Relaxed point defects in PbBiCuO2S (P4/nmm)

Each is one defect in a periodic cell, named by the atoms that it adds and removes. Nearby atoms may have rearranged, and its site needn't be the most stable one. Unless it was free, the lattice is the bulk crystal's, which may come from another functional.

Cu in place of one Bi atom (Bi15Cu17O32Pb16S16, charge -2), loosely relaxed in r2SCAN+rVV10:
96
Lattice="7.7775 7.7775 0 -7.7775 7.7775 0 0 0 13.6116" pbc="T T T"
Pb -0.975 2.922 1.317
Pb -4.853 6.799 1.326
Pb 6.8 6.799 1.325
Pb -4.854 10.693 1.323
Pb -0.965 6.816 1.406
Pb 2.911 6.812 1.405
Pb -0.966 10.684 1.41
Pb 2.914 10.685 1.399
O 0.971 2.965 2.47
O -4.83 8.746 2.491
O 6.772 8.75 2.478
O 0.972 14.532 2.477
O -2.913 2.931 2.589
O -4.84 4.858 2.598
O -0.993 4.864 2.596
O 2.936 4.859 2.594
O -2.918 6.792 2.596
O 0.973 6.799 2.609
O 4.862 6.789 2.592
O -0.98 8.749 2.622
O 2.927 8.749 2.615
O -2.919 10.703 2.593
O 0.976 10.698 2.606
O -0.992 12.635 2.598
Cu 0.971 0.972 3.068
Bi 0.97 4.741 3.824
Bi -3.04 8.749 3.833
Bi 4.983 8.749 3.825
Bi 0.97 12.753 3.827
Bi -2.917 4.859 3.863
Bi 0.974 8.75 3.872
Bi -2.918 12.635 3.861
S -0.966 2.919 5.408
S 2.911 2.924 5.412
S -4.869 6.799 5.415
S -0.963 14.58 5.408
S -0.971 6.794 5.465
S 2.917 6.796 5.466
S -0.974 10.696 5.465
S 2.92 10.692 5.467
Cu 0.972 2.847 6.738
Cu -0.901 0.969 6.757
Cu -2.882 2.925 6.776
Cu -0.976 4.821 6.817
Cu 2.92 4.827 6.821
Cu -4.85 4.883 6.813
Cu -2.939 6.773 6.769
Cu 0.974 6.76 6.817
Cu 4.893 6.782 6.769
Cu -6.804 6.876 6.755
Cu -4.93 8.75 6.755
Cu -1.015 8.742 6.835
Cu 2.959 8.741 6.841
Cu -2.942 10.715 6.775
Cu 0.974 10.73 6.812
Cu -0.983 12.668 6.809
S 0.973 4.826 8.233
S -2.962 8.745 8.207
S 0.975 8.747 8.207
S 4.917 8.744 8.212
S 0.973 12.675 8.223
S 0.977 0.979 8.256
S -2.912 4.856 8.251
S -2.912 12.638 8.252
Bi -0.969 2.911 9.776
Bi -4.861 6.807 9.773
Bi -0.974 6.799 9.765
Bi 2.92 6.8 9.766
Bi 6.807 6.807 9.776
Bi -4.862 10.688 9.773
Bi -0.975 10.697 9.764
Bi 2.922 10.696 9.765
O -0.973 4.863 11.049
O 2.914 4.861 11.047
O -2.915 6.805 11.04
O 0.971 6.803 11.029
O 4.857 6.804 11.043
O -0.973 8.749 11.033
O 2.916 8.749 11.031
O -2.915 10.692 11.04
O 0.972 10.691 11.027
O 4.856 10.693 11.042
O -0.973 12.633 11.049
O 2.915 12.634 11.046
O -0.972 0.971 11.065
O 0.972 2.912 11.055
O -6.806 6.804 11.054
O -4.861 8.748 11.06
Pb 0.97 8.748 12.246
Pb -2.92 4.862 12.269
Pb 0.97 4.863 12.27
Pb 4.858 4.858 12.269
Pb -6.806 8.746 12.284
Pb -2.912 8.748 12.268
Pb 4.852 8.749 12.273
Pb 0.971 12.631 12.268

Cu in place of one Bi atom (Bi15Cu17O32Pb16S16, charge -1, atomic moments summing to 1 μB), loosely relaxed in r2SCAN+rVV10:
96
Lattice="7.7775 7.7775 0 -7.7775 7.7775 0 0 0 13.6116" pbc="T T T"
Pb -1.004 2.949 1.323
Pb -4.828 6.772 1.327
Pb -4.828 10.722 1.326
Pb -1.001 14.549 1.329
Pb -0.959 6.825 1.405
Pb 2.903 6.824 1.42
Pb -0.955 10.668 1.407
Pb 2.906 10.673 1.398
O -0.956 0.972 2.497
O 0.971 2.914 2.489
O -6.804 6.806 2.491
O -4.877 8.747 2.503
O -2.911 2.918 2.589
O -4.853 4.859 2.595
O -0.977 4.86 2.595
O 2.924 4.855 2.595
O -2.922 6.803 2.591
O 0.97 6.798 2.627
O 4.869 6.802 2.59
O -0.981 8.747 2.643
O 2.93 8.752 2.641
O -2.921 10.691 2.589
O 0.976 10.699 2.626
O -0.975 12.635 2.594
Cu 0.972 0.972 2.89
Bi 0.973 4.755 3.852
Bi -2.916 4.859 3.878
Bi -3.03 8.747 3.857
Bi 0.973 8.746 3.891
Bi 4.973 8.747 3.854
Bi -2.917 12.636 3.874
Bi 0.971 12.743 3.855
S -0.977 2.926 5.414
S 2.919 2.929 5.416
S -4.858 6.788 5.416
S -0.98 6.797 5.445
S 2.923 6.797 5.447
S -0.98 10.696 5.445
S 2.923 10.696 5.448
S -0.978 14.569 5.412
Cu 0.971 2.854 6.747
Cu -6.807 6.857 6.749
Cu -0.929 0.967 6.768
Cu -2.897 2.928 6.795
Cu -0.982 4.839 6.817
Cu 2.928 4.842 6.82
Cu -4.848 4.872 6.817
Cu -2.932 6.785 6.792
Cu 0.973 6.779 6.807
Cu 4.88 6.786 6.793
Cu -4.911 8.745 6.763
Cu -1 8.745 6.828
Cu 2.938 8.745 6.833
Cu -2.932 10.708 6.793
Cu 0.972 10.713 6.807
Cu -0.984 12.653 6.814
S 0.975 4.836 8.214
S -6.803 8.749 8.23
S -2.95 8.747 8.203
S 0.973 8.747 8.203
S 4.898 8.746 8.203
S 0.975 12.661 8.211
S -2.912 4.859 8.254
S -2.911 12.636 8.255
Bi -0.969 2.914 9.768
Bi 2.916 2.915 9.769
Bi -4.86 6.805 9.769
Bi -0.975 6.8 9.769
Bi 2.921 6.799 9.773
Bi -0.973 10.697 9.769
Bi 2.92 10.696 9.77
Bi -0.969 14.581 9.771
O 0.971 2.915 11.046
O -0.97 4.861 11.047
O 2.912 4.862 11.046
O -2.915 6.806 11.038
O 0.97 6.807 11.036
O 4.859 6.809 11.04
O -0.97 8.749 11.042
O 2.914 8.749 11.044
O -2.915 10.689 11.037
O 0.972 10.69 11.036
O 4.859 10.692 11.039
O -0.967 12.634 11.049
O 2.915 12.634 11.047
O 0.973 14.579 11.046
O -0.973 0.972 11.056
O -4.858 8.749 11.052
Pb 4.859 4.86 12.248
Pb -2.917 4.861 12.258
Pb 0.972 4.864 12.26
Pb -6.804 8.746 12.257
Pb -2.911 8.747 12.261
Pb 0.97 8.749 12.264
Pb 4.855 8.751 12.262
Pb 0.974 12.632 12.263

Cu in place of one Pb atom (Bi16Cu17O32Pb15S16, charge -1), loosely relaxed in r2SCAN+rVV10:
96
Lattice="7.7775 7.7775 0 -7.7775 7.7775 0 0 0 13.6116" pbc="T T T"
Pb -0.954 2.893 1.331
Pb 2.894 2.897 1.33
Pb -4.883 6.825 1.328
Pb -0.976 6.799 1.342
Pb 2.918 6.804 1.346
Pb 6.823 6.829 1.334
Pb -0.973 10.697 1.345
Pb 2.919 10.695 1.346
O -0.967 0.972 2.593
O -2.909 2.913 2.556
O 0.971 2.91 2.578
O -0.971 4.848 2.562
O -4.863 4.869 2.564
O 2.914 4.852 2.563
O -6.806 6.81 2.577
O -2.927 6.805 2.552
O 0.969 6.802 2.559
O 4.867 6.808 2.556
O -4.868 8.749 2.583
O -0.974 8.748 2.565
O 2.915 8.75 2.573
O -2.926 10.693 2.55
O 0.972 10.696 2.56
O -0.971 12.65 2.562
Bi -2.92 4.861 3.823
Bi 0.97 4.86 3.833
Bi 4.857 4.86 3.822
Bi -2.918 8.749 3.829
Bi 0.965 8.749 3.825
Bi 4.857 8.749 3.836
Bi 0.969 12.638 3.833
Bi 0.971 0.971 3.854
S -0.977 2.917 5.414
S 2.917 2.916 5.411
S -4.861 6.804 5.411
S -0.976 6.803 5.388
S 2.913 6.8 5.394
S 6.8 6.802 5.414
S -0.977 10.694 5.387
S 2.913 10.697 5.394
Cu -2.924 2.927 6.805
Cu 0.974 2.928 6.81
Cu -4.86 4.86 6.83
Cu -0.984 4.866 6.828
Cu 2.918 4.86 6.83
Cu -2.908 6.799 6.802
Cu 0.968 6.812 6.789
Cu 4.854 6.795 6.805
Cu -4.845 8.749 6.834
Cu -0.958 8.75 6.806
Cu 2.899 8.749 6.809
Cu 6.789 8.749 6.834
Cu -2.909 10.701 6.803
Cu 0.968 10.687 6.789
Cu -0.984 12.632 6.828
Cu 0.974 14.572 6.81
S -2.919 4.864 8.206
S 0.968 4.882 8.188
S -6.803 8.749 8.193
S -2.885 8.749 8.188
S 0.972 8.749 8.202
S 4.834 8.749 8.186
S -2.918 12.635 8.206
S 0.967 12.616 8.188
Bi -0.957 2.897 9.828
Bi -4.877 6.831 9.835
Bi -0.971 6.801 9.802
Bi 2.915 6.798 9.8
Bi 6.821 6.828 9.83
Bi -4.874 10.671 9.834
Bi -0.971 10.701 9.803
Bi 2.913 10.704 9.799
O 2.918 8.75 11.048
O 0.97 2.919 11.059
O -4.853 4.866 11.066
O -0.981 4.857 11.067
O 2.921 4.857 11.066
O -6.807 6.807 11.059
O -2.907 6.795 11.06
O 0.971 6.794 11.057
O 4.848 6.799 11.054
O -0.973 8.75 11.056
O -4.853 8.751 11.085
O 6.792 8.752 11.074
O -2.906 10.703 11.06
O 0.971 10.707 11.057
O 4.847 10.705 11.055
O -0.979 12.643 11.067
Cu 0.969 0.974 11.576
Pb 0.97 4.817 12.282
Pb -2.917 4.86 12.282
Pb 4.858 4.864 12.27
Pb -2.945 8.748 12.277
Pb 0.973 8.75 12.261
Pb 4.886 8.751 12.278
Pb 0.973 12.686 12.278

Bi in place of one O atom (Bi17Cu16O31Pb16S16, charge -1), loosely relaxed in r2SCAN+rVV10:
96
Lattice="7.7775 7.7775 0 -7.7775 7.7775 0 0 0 13.6116" pbc="T T T"
Pb 2.888 3.773 1.174
Pb -4.894 5.938 1.172
Pb -0.857 2.945 1.374
Pb -1.105 6.796 1.396
Bi -4.744 8.749 1.36
Pb -1.105 10.697 1.401
Pb -0.859 14.555 1.375
Pb 2.909 6.988 1.481
Pb 2.906 10.507 1.479
O -0.804 0.974 2.577
O -2.806 2.83 2.571
O 1.098 3.17 2.574
O -0.964 4.863 2.624
O -3.06 6.517 2.567
O 0.862 6.895 2.593
O 4.974 6.894 2.574
O -1.128 8.744 2.64
O 0.857 10.597 2.592
O -3.051 10.96 2.595
O -0.968 12.635 2.621
O 1.092 14.332 2.584
O 2.92 8.749 2.847
O 2.915 5.226 2.903
O 2.905 12.266 2.903
Bi -6.664 8.739 3.73
Bi -3.03 8.771 3.822
Bi -2.878 4.769 3.925
Bi 0.918 4.948 3.934
Bi 4.903 4.957 3.933
Bi 0.843 8.745 3.932
Bi 5.006 8.753 3.912
Bi 0.915 12.543 3.937
S -4.847 6.821 5.377
S -4.848 10.674 5.38
S -0.919 2.885 5.451
S -1.033 6.81 5.464
S 2.92 6.881 5.521
S 2.921 10.615 5.521
S -1.033 10.685 5.465
S -0.921 14.613 5.453
Cu -2.865 2.902 6.841
Cu 1.044 2.898 6.779
Cu -0.996 4.839 6.845
Cu 2.912 4.899 6.769
Cu -6.732 6.819 6.773
Cu -2.988 6.808 6.835
Cu 0.924 6.815 6.838
Cu 4.911 6.822 6.842
Cu -4.873 8.745 6.809
Cu -2.989 10.691 6.839
Cu 0.929 10.677 6.838
Cu 2.914 12.597 6.767
Cu -0.998 12.656 6.847
Cu -0.91 0.973 6.856
Cu -1.029 8.748 6.852
Cu 2.949 8.748 6.923
S 0.987 4.835 8.176
S -2.942 4.867 8.197
S 4.835 4.854 8.197
S -6.765 8.747 8.238
S -2.952 8.748 8.233
S 0.944 8.746 8.226
S 4.917 8.75 8.248
S 0.985 12.659 8.173
Bi -0.949 2.906 9.722
Bi -0.982 6.812 9.703
Bi -0.982 10.683 9.702
Bi -0.949 14.593 9.722
Bi 2.908 2.909 9.804
Bi -4.87 6.81 9.804
Bi 2.926 6.799 9.751
Bi 2.925 10.698 9.75
O -0.969 4.865 10.946
O -0.945 8.748 10.931
O -0.969 12.632 10.941
O -2.903 2.908 10.983
O 0.969 2.938 11.036
O -2.915 6.785 11.002
O 0.967 6.818 10.963
O 4.875 6.813 10.982
O 2.923 8.749 11.022
O 6.786 8.75 10.956
O -2.914 10.71 11.002
O 0.966 10.677 10.962
O 0.968 14.56 11.036
O 2.916 4.884 11.058
O -4.874 8.748 11.064
O 2.914 12.613 11.058
Pb -2.87 4.831 12.205
Pb 0.924 4.911 12.209
Pb -2.86 8.748 12.218
Pb 0.951 8.748 12.202
Pb 4.88 8.749 12.215
Pb 0.921 12.585 12.207
Pb -2.868 12.666 12.202
Pb 0.917 0.971 12.258

Bi in place of one O atom (Bi17Cu16O31Pb16S16, charge -2, atomic moments summing to 0.5 μB), relaxed in r2SCAN+rVV10:
96
Lattice="7.7775 7.7775 0 -7.7775 7.7775 0 0 0 13.6116" pbc="T T T"
Pb 2.585 3.591 0.867
Pb -5.013 6.061 1.057
Pb -0.86 2.966 1.323
Pb -0.9 14.571 1.315
Pb -1.054 6.807 1.391
Pb 2.953 6.897 1.398
Pb 2.858 10.543 1.411
Pb -1.153 10.603 1.471
Bi -4.328 8.772 1.633
O -3.07 6.267 2.249
O -0.815 0.978 2.518
O -2.832 2.876 2.522
O 4.947 6.912 2.545
O -1.005 12.664 2.548
O 1.036 14.389 2.549
O 1.032 3.047 2.617
O -0.871 4.882 2.613
O 1 6.844 2.593
O 0.833 10.573 2.592
O 2.995 5 2.675
O 2.945 8.757 2.735
O -1.044 8.612 2.78
O 2.82 12.306 2.801
O -2.759 10.779 2.996
Bi -6.632 8.746 3.691
Bi -2.916 4.777 3.794
Bi 5.021 8.78 3.846
Bi 1.001 4.89 3.874
Bi 4.892 4.972 3.897
Bi 0.965 8.69 3.911
Bi 0.891 12.569 3.877
Bi -2.775 8.937 4.211
S -0.91 2.882 5.436
S -4.868 6.786 5.379
S 6.84 6.851 5.447
S -0.965 6.738 5.493
S 2.95 6.837 5.475
S 2.957 10.633 5.465
S -4.861 10.683 5.46
S -0.925 10.711 5.583
Cu -2.851 2.906 6.781
Cu 1.004 2.886 6.842
Cu 2.911 4.912 6.849
Cu -6.748 6.812 6.767
Cu -2.99 6.78 6.796
Cu 1.009 6.819 6.841
Cu 4.889 6.867 6.833
Cu -4.918 8.728 6.847
Cu 2.893 12.605 6.765
Cu -0.913 0.98 6.851
Cu -0.983 4.798 6.857
Cu -0.962 8.679 6.865
Cu 2.979 8.756 6.852
Cu 1.046 10.685 6.854
Cu -2.939 10.769 6.851
Cu -1 12.734 6.865
S -2.963 4.849 8.189
S 0.979 4.838 8.205
S 4.834 4.903 8.228
S 1.002 8.743 8.218
S -2.958 8.754 8.182
S 0.976 12.662 8.2
S -6.792 8.729 8.268
S 4.905 8.767 8.251
Bi -1.051 6.838 9.652
Bi -1.031 10.722 9.686
Bi -0.973 2.907 9.766
Bi 2.839 2.977 9.849
Bi -4.939 6.809 9.825
Bi 2.915 6.841 9.772
Bi 6.811 6.847 9.788
Bi 2.92 10.698 9.764
O -1.044 4.895 10.893
O 0.917 6.887 10.876
O -1.006 8.773 10.9
O 0.932 10.661 10.924
O -1.003 12.628 10.941
O -0.973 0.987 11.05
O -2.964 6.806 10.987
O 4.868 6.842 11.021
O 4.863 10.683 11.017
O -2.954 10.754 11.005
O 0.922 2.986 11.092
O 2.868 4.932 11.107
O -4.92 8.783 11.065
O 2.915 8.762 11.064
O 2.88 12.599 11.071
O 0.951 14.555 11.106
Pb -2.907 4.858 12.218
Pb 0.822 5.024 12.223
Pb -2.9 8.771 12.214
Pb 0.898 8.755 12.181
Pb 0.87 12.539 12.228
Pb 4.871 4.906 12.271
Pb 4.866 8.761 12.279
Pb 0.955 1.01 12.359

Bi in place of one S atom (Bi17Cu16O32Pb16S15, charge -1), loosely relaxed in r2SCAN+rVV10:
96
Lattice="7.7775 7.7775 0 -7.7775 7.7775 0 0 0 13.6116" pbc="T T T"
Pb -0.955 2.902 1.336
Pb 2.9 2.903 1.34
Pb -4.875 6.818 1.337
Pb -0.979 6.797 1.296
Pb 2.926 6.803 1.298
Pb 6.822 6.821 1.342
Pb -0.978 10.697 1.299
Pb 2.927 10.697 1.297
O -0.962 4.866 2.523
O 2.906 4.868 2.524
O -2.913 6.815 2.516
O 0.971 6.817 2.513
O 4.858 6.816 2.513
O -0.962 8.747 2.523
O 2.907 8.75 2.525
O -2.914 10.684 2.515
O 0.972 10.681 2.514
O 4.859 10.683 2.512
O -0.962 12.632 2.522
O 2.906 12.63 2.524
O -0.959 0.974 2.587
O 0.972 2.909 2.582
O -6.804 6.813 2.582
O -4.871 8.749 2.586
Bi -2.92 4.86 3.806
Bi 0.97 4.894 3.789
Bi 4.858 4.861 3.807
Bi -2.886 8.75 3.787
Bi 0.972 8.749 3.786
Bi 4.832 8.749 3.786
Bi 0.971 12.604 3.788
Bi -6.803 8.75 3.851
S -1.057 2.99 5.356
S 2.98 2.989 5.358
S -4.798 6.735 5.358
S 6.722 6.733 5.356
S -0.972 6.82 5.375
S 2.907 6.821 5.376
S -0.972 10.679 5.375
S 2.907 10.679 5.375
Cu 0.963 3.184 6.548
Cu 0.964 14.31 6.541
Cu -4.579 8.752 6.553
Cu 6.563 8.751 6.569
Cu -0.99 4.902 6.844
Cu 2.921 4.908 6.844
Cu -2.876 6.791 6.825
Cu 0.97 6.845 6.795
Cu 4.822 6.796 6.831
Cu -0.943 8.748 6.84
Cu 2.887 8.749 6.839
Cu -2.874 10.707 6.828
Cu 0.972 10.653 6.795
Cu 4.82 10.701 6.833
Cu -0.989 12.595 6.844
Cu 2.922 12.59 6.843
Bi -6.795 8.747 8.135
S -2.921 4.862 8.214
S 0.968 4.927 8.208
S 4.857 4.859 8.213
S -2.865 8.749 8.222
S 0.975 8.749 8.233
S 4.821 8.75 8.218
S 0.969 12.571 8.208
Bi -0.93 2.881 9.78
Bi -4.887 6.83 9.788
Bi -0.973 6.801 9.845
Bi -4.887 10.664 9.788
Bi -0.973 10.692 9.846
Bi 2.927 10.69 9.848
Bi -0.933 14.611 9.784
Bi 2.927 6.804 9.85
O 0.974 2.931 11.107
O -0.96 4.883 11.111
O 2.904 4.888 11.112
O -2.898 6.813 11.101
O 0.973 6.813 11.082
O 4.848 6.817 11.099
O -4.846 8.748 11.113
O -0.969 8.747 11.096
O 2.92 8.748 11.1
O 6.8 8.749 11.109
O -2.897 10.681 11.101
O 0.974 10.681 11.082
O 4.847 10.683 11.099
O -0.958 12.613 11.111
O 2.909 12.608 11.111
O 0.974 14.566 11.108
Pb -2.915 4.859 12.3
Pb 0.971 4.861 12.32
Pb 4.86 4.861 12.288
Pb -6.803 8.749 12.309
Pb -2.918 8.747 12.316
Pb 0.975 8.747 12.297
Pb 4.871 8.749 12.321
Pb 0.974 12.633 12.315

Bi in place of one Cu atom (Bi17Cu15O32Pb16S16, charge +2), relaxed in r2SCAN+rVV10:
96
Lattice="7.7775 7.7775 0 -7.7775 7.7775 0 0 0 13.6116" pbc="T T T"
Pb -0.962 2.919 1.289
Pb -4.861 6.817 1.331
Pb -0.981 6.803 1.286
Pb 2.916 6.808 1.28
Pb -4.861 10.682 1.331
Pb -0.981 10.695 1.287
Pb 2.917 10.691 1.281
Pb -0.963 14.579 1.289
O -0.957 0.971 2.527
O 0.967 2.908 2.544
O -0.971 4.861 2.497
O 2.917 4.878 2.51
O -6.811 6.812 2.545
O -2.912 6.813 2.541
O 0.967 6.826 2.499
O 4.867 6.824 2.5
O -0.988 8.749 2.525
O 2.918 8.75 2.524
O -2.912 10.685 2.541
O 0.966 10.673 2.499
O 4.867 10.674 2.501
O -0.972 12.636 2.498
O 2.917 12.621 2.511
O -4.862 8.749 2.584
Bi 0.9 0.971 3.734
Bi -2.848 8.748 3.733
Bi -2.905 4.808 3.762
Bi 0.961 4.913 3.762
Bi 4.871 4.913 3.761
Bi 1.007 8.75 3.785
Bi 4.823 8.75 3.786
Bi 0.961 12.585 3.762
S -0.998 2.925 5.371
S 2.911 3.27 5.4
S -4.865 6.447 5.404
S -0.954 6.791 5.373
S 6.775 6.788 5.37
S 2.913 6.854 5.36
S 2.914 10.643 5.361
S -0.954 10.7 5.372
Bi -4.857 8.746 6.74
Cu -0.839 8.747 6.735
Cu 6.665 8.741 6.732
Cu 0.882 3.072 6.765
Cu -0.971 4.852 6.816
Cu -2.81 6.648 6.788
Cu 0.981 6.83 6.783
Cu 4.85 6.825 6.788
Cu 2.913 8.748 6.821
Cu 0.981 10.665 6.783
Cu 4.856 10.666 6.786
Cu -2.822 10.855 6.765
Cu -0.977 12.631 6.815
Cu 0.87 14.413 6.763
Cu 2.915 5.06 6.933
Cu 2.916 12.436 6.936
S 0.706 0.973 8.204
S -2.894 4.817 8.247
S 0.952 4.899 8.244
S 4.881 4.897 8.246
S -2.65 8.746 8.221
S 1.005 8.748 8.238
S 4.829 8.747 8.237
S 0.951 12.596 8.244
Bi -1.013 2.931 9.846
Bi -0.927 6.789 9.844
Bi 2.917 6.839 9.828
Bi 6.764 6.79 9.845
Bi -0.927 10.708 9.843
Bi 2.917 10.659 9.829
Bi 2.918 2.982 9.882
Bi -4.859 6.738 9.883
O -4.86 8.749 11.042
O 0.979 2.924 11.068
O -4.861 4.866 11.094
O -0.97 4.859 11.113
O 2.918 4.853 11.093
O -2.922 6.796 11.068
O 0.985 6.801 11.101
O 4.848 6.801 11.1
O -0.961 8.749 11.095
O 2.915 8.749 11.097
O 6.796 8.749 11.097
O -2.922 10.703 11.067
O 0.984 10.698 11.101
O 4.848 10.697 11.1
O -0.971 12.639 11.111
O 0.978 14.574 11.068
Pb -2.914 4.865 12.322
Pb 0.971 4.856 12.323
Pb -6.798 8.749 12.284
Pb -2.924 8.75 12.284
Pb 0.966 8.75 12.327
Pb 4.865 8.749 12.325
Pb -2.914 12.634 12.322
Pb 0.969 12.643 12.322

Bi in place of one Cu atom (Bi17Cu15O32Pb16S16, charge +1, atomic moments summing to 0.7 μB), loosely relaxed in r2SCAN+rVV10:
96
Lattice="7.7775 7.7775 0 -7.7775 7.7775 0 0 0 13.6116" pbc="T T T"
Pb -0.957 2.927 1.28
Pb -4.862 6.816 1.339
Pb -0.982 6.797 1.294
Pb 2.92 6.803 1.26
Pb -4.862 10.681 1.339
Pb -0.982 10.699 1.295
Pb 2.92 10.693 1.262
Pb -0.957 14.569 1.28
O -0.964 4.865 2.507
O 2.925 4.884 2.506
O 0.976 6.827 2.489
O 4.865 6.816 2.482
O -0.992 8.748 2.523
O 2.923 8.748 2.503
O 6.792 8.748 2.464
O 0.976 10.668 2.489
O 4.865 10.68 2.483
O -0.963 12.631 2.507
O 2.925 12.613 2.507
O 0.98 2.934 2.552
O -2.916 6.809 2.558
O -4.853 8.748 2.598
O -2.916 10.687 2.558
O 0.979 14.562 2.553
Bi 0.9 0.971 3.737
Bi -2.842 8.748 3.744
Bi -2.913 4.806 3.77
Bi 0.974 4.913 3.765
Bi 4.864 4.911 3.769
Bi 1.024 8.748 3.787
Bi 4.832 8.748 3.754
Bi 0.975 12.582 3.766
S 2.924 6.893 5.347
S 2.923 10.602 5.348
S -0.993 2.918 5.361
S -0.97 6.813 5.374
S 6.783 6.8 5.361
S -0.973 10.682 5.376
S 2.959 3.444 5.495
S -4.817 6.276 5.496
Bi -4.998 8.749 6.513
Cu 6.659 8.747 6.742
Cu 0.854 3.106 6.762
Cu -1.004 4.884 6.786
Cu 0.963 6.866 6.76
Cu 4.873 6.853 6.784
Cu -0.896 8.747 6.775
Cu 2.932 8.747 6.838
Cu 0.964 10.63 6.759
Cu 4.873 10.644 6.784
Cu -1.003 12.612 6.787
Cu 0.854 14.391 6.759
Cu -2.819 6.72 6.854
Cu -2.826 10.787 6.852
Cu 2.918 5.194 7.03
Cu 2.918 12.303 7.031
S 0.733 0.973 8.182
S 0.925 4.927 8.241
S 1.016 8.748 8.246
S 0.925 12.57 8.24
S -2.866 4.799 8.258
S 4.911 4.922 8.26
S -2.68 8.749 8.273
S 4.839 8.748 8.264
Bi -1.016 2.941 9.843
Bi 2.924 2.963 9.834
Bi -4.853 6.756 9.836
Bi -0.938 6.822 9.829
Bi 2.914 6.843 9.843
Bi 6.762 6.778 9.842
Bi -0.938 10.675 9.827
Bi 2.915 10.654 9.842
O -4.861 8.749 11.012
O 0.991 2.922 11.051
O -4.857 4.867 11.063
O -0.969 4.861 11.116
O 2.921 4.851 11.063
O -6.787 6.798 11.051
O -2.93 6.8 11.054
O 0.988 6.811 11.11
O 4.857 6.802 11.109
O -0.955 8.749 11.121
O 2.925 8.748 11.124
O 6.801 8.748 11.095
O -2.93 10.698 11.053
O 0.988 10.685 11.109
O 4.857 10.693 11.108
O -0.97 12.635 11.115
Pb 0.978 4.849 12.308
Pb -2.917 4.874 12.309
Pb -6.79 8.749 12.266
Pb -2.936 8.749 12.271
Pb 4.881 8.748 12.339
Pb -2.917 12.621 12.313
Pb 0.978 12.647 12.306
Pb 0.97 8.748 12.352

Pb in place of one O atom (Bi16Cu16O31Pb17S16, charge +2), relaxed in r2SCAN+rVV10:
96
Lattice="7.7775 7.7775 0 -7.7775 7.7775 0 0 0 13.6116" pbc="T T T"
Pb 2.82 2.994 1.14
Pb -4.953 6.731 1.138
Pb -0.992 2.946 1.206
Pb 2.864 6.783 1.199
Pb 6.78 6.779 1.204
Pb 2.867 10.718 1.198
Pb -0.996 6.943 1.388
Pb -1 10.559 1.383
O 2.847 4.848 2.389
O -0.964 4.875 2.427
O -3.017 6.744 2.38
O 4.819 6.792 2.411
O -6.833 6.893 2.45
O 2.934 8.751 2.395
O 6.695 8.751 2.439
O 4.825 10.71 2.411
O -3.021 10.759 2.379
O -0.969 12.626 2.423
O 2.853 12.652 2.385
O 0.945 2.833 2.458
O 1.009 10.68 2.55
O 1.01 6.824 2.559
O -0.916 8.753 2.833
Pb -4.014 8.75 3.406
Bi -2.969 4.866 3.649
Bi 4.804 4.859 3.649
Bi 0.938 4.815 3.713
Bi 4.805 8.752 3.689
Bi 0.938 12.685 3.704
Bi 1.198 8.753 3.764
Bi 0.581 0.97 3.882
Bi -1.71 8.752 5.105
S -0.976 2.805 5.336
S 2.94 6.784 5.34
S 6.794 6.906 5.326
S 2.944 10.731 5.327
S 2.894 3.002 5.403
S -4.889 6.715 5.397
S -0.916 11.266 5.436
S -0.929 6.23 5.453
Cu 3.065 8.78 6.643
Cu -5.038 8.72 6.652
Cu 0.962 2.869 6.756
Cu 2.852 4.973 6.841
Cu -3.022 6.623 6.83
Cu 0.927 6.789 6.763
Cu 4.846 6.872 6.755
Cu 4.854 10.634 6.757
Cu 0.93 10.703 6.759
Cu -3.026 10.885 6.833
Cu 2.856 12.527 6.843
Cu 0.936 14.563 6.753
Cu 6.787 8.714 6.921
Cu -0.977 4.546 7.037
Cu -1.024 12.909 7.036
Cu -0.876 8.722 7.692
S -3.026 8.757 8.008
S 1.22 8.75 8.081
S -2.948 4.772 8.225
S 0.998 4.817 8.236
S 4.815 4.954 8.235
S -6.789 8.741 8.211
S 4.858 8.754 8.232
S 0.988 12.675 8.228
Bi -0.991 2.88 9.832
Bi 2.858 2.928 9.801
Bi -0.983 6.729 9.833
Bi -4.917 6.792 9.802
Bi 2.929 6.808 9.814
Bi 6.785 6.836 9.83
Bi 2.932 10.697 9.815
Bi -0.987 10.761 9.83
O -2.924 6.792 11.029
O 0.949 6.798 11.035
O -4.865 8.746 11.037
O -0.986 8.748 10.997
O -2.926 10.706 11.029
O 0.947 10.703 11.029
O 0.976 2.914 11.067
O -0.986 4.827 11.084
O 2.901 4.859 11.06
O -6.803 6.804 11.063
O 4.839 6.808 11.078
O 6.792 8.747 11.101
O 2.897 8.752 11.064
O 4.841 10.692 11.078
O 2.902 12.639 11.063
O -0.99 12.668 11.08
Pb -2.915 8.749 12.241
Pb 4.834 4.848 12.287
Pb -2.94 4.873 12.289
Pb 0.964 4.87 12.283
Pb -6.796 8.748 12.291
Pb 4.824 8.749 12.305
Pb 0.932 8.752 12.258
Pb 0.959 12.628 12.281
